Relaxed crystal structures

YCdPSe (P3m1), relaxed in r2SCAN+rVV10:
{"group": "P3m1", "cell": {"a": 4.121, "c": 6.832}, "sites": [["Y", "1a", 0, 0, 0], ["P", "1b", "1/3", "2/3", 0.2327], ["Cd", "1c", "2/3", "1/3", 0.3909], ["Se", "1c", "2/3", "1/3", 0.7726]]}

LaCdPSe (P3m1), relaxed in r2SCAN+rVV10:
{"group": "P3m1", "cell": {"a": 4.299, "c": 6.906}, "sites": [["La", "1a", 0, 0, 0], ["P", "1b", "1/3", "2/3", 0.2447], ["Cd", "1c", "2/3", "1/3", 0.3838], ["Se", "1c", "2/3", "1/3", 0.7635]]}

LaCd3PSe3 (R3m), relaxed in r2SCAN+rVV10:
{"group": "R3m", "cell": {"a": 4.306, "c": 41.843}, "sites": [["La", "3a", 0, 0, 0], ["P", "3a", 0, 0, 0.3737], ["Cd", "3a", 0, 0, 0.73], ["Se", "3a", 0, 0, 0.7928], ["Cd", "3a", 0, 0, 0.1471], ["Se", "3a", 0, 0, 0.2102], ["Cd", "3a", 0, 0, 0.5646], ["Se", "3a", 0, 0, 0.6277]]}

ThCd3P2Se2 (R3m), relaxed in r2SCAN+rVV10:
{"group": "R3m", "cell": {"a": 4.266, "c": 41.316}, "sites": [["Th", "3a", 0, 0, 0], ["P", "3a", 0, 0, 0.3749], ["Cd", "3a", 0, 0, 0.7332], ["Se", "3a", 0, 0, 0.7961], ["Cd", "3a", 0, 0, 0.1524], ["Se", "3a", 0, 0, 0.2155], ["Cd", "3a", 0, 0, 0.5726], ["P", "3a", 0, 0, 0.6341]]}

LaCdPSe (P-3m1), relaxed in r2SCAN+rVV10:
{"group": "P-3m1", "cell": {"a": 4.305, "c": 13.792}, "sites": [["La", "1a", 0, 0, 0], ["La", "1b", 0, 0, 0.5], ["P", "2d", "1/3", "2/3", 0.1219], ["Cd", "2d", "2/3", "1/3", 0.1915], ["Se", "2d", "2/3", "1/3", 0.3816]]}

PrCdPSe (P3m1), relaxed in r2SCAN+rVV10:
{"group": "P3m1", "cell": {"a": 4.252, "c": 6.911}, "sites": [["Pr", "1a", 0, 0, 0], ["P", "1b", "1/3", "2/3", 0.2435], ["Cd", "1c", "2/3", "1/3", 0.3845], ["Se", "1c", "2/3", "1/3", 0.7631]]}

CsCdThPSe2 (Cmcm), relaxed in r2SCAN+rVV10:
{"group": "Cmcm", "cell": {"a": 4.391, "b": 15.41, "c": 11.093}, "sites": [["Cs", "4c", 0, 0.7384, 0.25], ["Th", "4a", 0, 0, 0], ["Cd", "4c", 0, 0.4679, 0.25], ["P", "4c", 0, 0.0543, 0.25], ["Se", "8f", 0, 0.3748, 0.0451]]}

CsCdHfPSe2 (Cmcm), relaxed in r2SCAN+rVV10:
{"group": "Cmcm", "cell": {"a": 4.076, "b": 15.65, "c": 10.403}, "sites": [["Cs", "4c", 0, 0.7419, 0.25], ["Hf", "4a", 0, 0, 0], ["Cd", "4c", 0, 0.4622, 0.25], ["P", "4c", 0, 0.0534, 0.25], ["Se", "8f", 0, 0.3821, 0.0301]]}

CsCdThPSe2 (Cmc21), relaxed in r2SCAN+rVV10:
{"group": "Cmc2_1", "cell": {"a": 4.326, "b": 15.897, "c": 11.276}, "sites": [["Cs", "4a", 0, 0.7432, 0.25], ["Th", "4a", 0, 0.9892, 0.0019], ["Cd", "4a", 0, 0.4532, 0.2435], ["Se", "4a", 0, 0.0603, 0.2484], ["P", "4a", 0, 0.3806, 0.0474], ["Se", "4a", 0, 0.3818, 0.4513]]}

BaLuCdPSe2 (Cmcm), relaxed in r2SCAN+rVV10:
{"group": "Cmcm", "cell": {"a": 4.256, "b": 13.947, "c": 10.562}, "sites": [["Ba", "4c", 0, 0.7419, 0.25], ["Lu", "4a", 0, 0, 0], ["Cd", "4c", 0, 0.4768, 0.25], ["P", "4c", 0, 0.0716, 0.25], ["Se", "8f", 0, 0.3634, 0.0485]]}

BaNdCdPSe2 (Cmcm), relaxed in r2SCAN:
{"group": "Cmcm", "cell": {"a": 4.36, "b": 14.192, "c": 11.062}, "sites": [["Ba", "4c", 0, 0.7405, 0.25], ["Nd", "4a", 0, 0, 0], ["Cd", "4c", 0, 0.479, 0.25], ["P", "4c", 0, 0.0742, 0.25], ["Se", "8f", 0, 0.3603, 0.0603]]}

RaSmCdPSe2 (Cmcm), relaxed in r2SCAN:
{"group": "Cmcm", "cell": {"a": 4.374, "b": 14.472, "c": 10.978}, "sites": [["Ra", "4c", 0, 0.7397, 0.25], ["Sm", "4a", 0, 0, 0], ["Cd", "4c", 0, 0.4775, 0.25], ["P", "4c", 0, 0.0691, 0.25], ["Se", "8f", 0, 0.3646, 0.0552]]}

RaSmCdPSe2 (Cmcm), relaxed in r2SCAN+rVV10:
{"group": "Cmcm", "cell": {"a": 4.354, "b": 14.324, "c": 10.906}, "sites": [["Ra", "4c", 0, 0.7404, 0.25], ["Sm", "4a", 0, 0, 0], ["Cd", "4c", 0, 0.4767, 0.25], ["P", "4c", 0, 0.0694, 0.25], ["Se", "8f", 0, 0.3631, 0.0542]]}

RaSmCdPSe2 (Pnma), relaxed in r2SCAN+rVV10:
{"group": "Pnma", "cell": {"a": 10.051, "b": 4.299, "c": 15.761}, "sites": [["Ra", "4c", 0.0445, 0.25, 0.8142], ["Sm", "4c", 0.3298, 0.25, 0.0448], ["Cd", "4c", 0.1319, 0.25, 0.3703], ["P", "4c", 0.0007, 0.25, 0.6016], ["Se", "4c", 0.2182, 0.25, 0.214], ["Se", "4c", 0.3454, 0.25, 0.4738]]}

SrSmCdPSe2 (Pnma), no spin, relaxed in r2SCAN+rVV10:
{"group": "Pnma", "cell": {"a": 10.859, "b": 4.235, "c": 13.639}, "sites": [["Sr", "4c", 0.2623, 0.25, -0.0057], ["Sm", "4c", 0.507, 0.25, 0.2544], ["Cd", "4c", 0.2437, 0.25, 0.7323], ["P", "4c", 0.2555, 0.25, 0.3333], ["Se", "4c", 0.4285, 0.25, 0.6037], ["Se", "4c", 0.0535, 0.25, 0.6084]]}

RaSmCdPSe2 (Pnma), relaxed in r2SCAN+rVV10:
{"group": "Pnma", "cell": {"a": 11.853, "b": 4.423, "c": 12.917}, "sites": [["Ra", "4c", 0.3227, 0.25, 0.0104], ["Sm", "4c", 0.4805, 0.25, 0.3498], ["Cd", "4c", 0.2691, 0.25, 0.712], ["Se", "4c", 0.2272, 0.25, 0.3237], ["P", "4c", 0.3999, 0.25, 0.5615], ["Se", "4c", 0.0445, 0.25, 0.671]]}
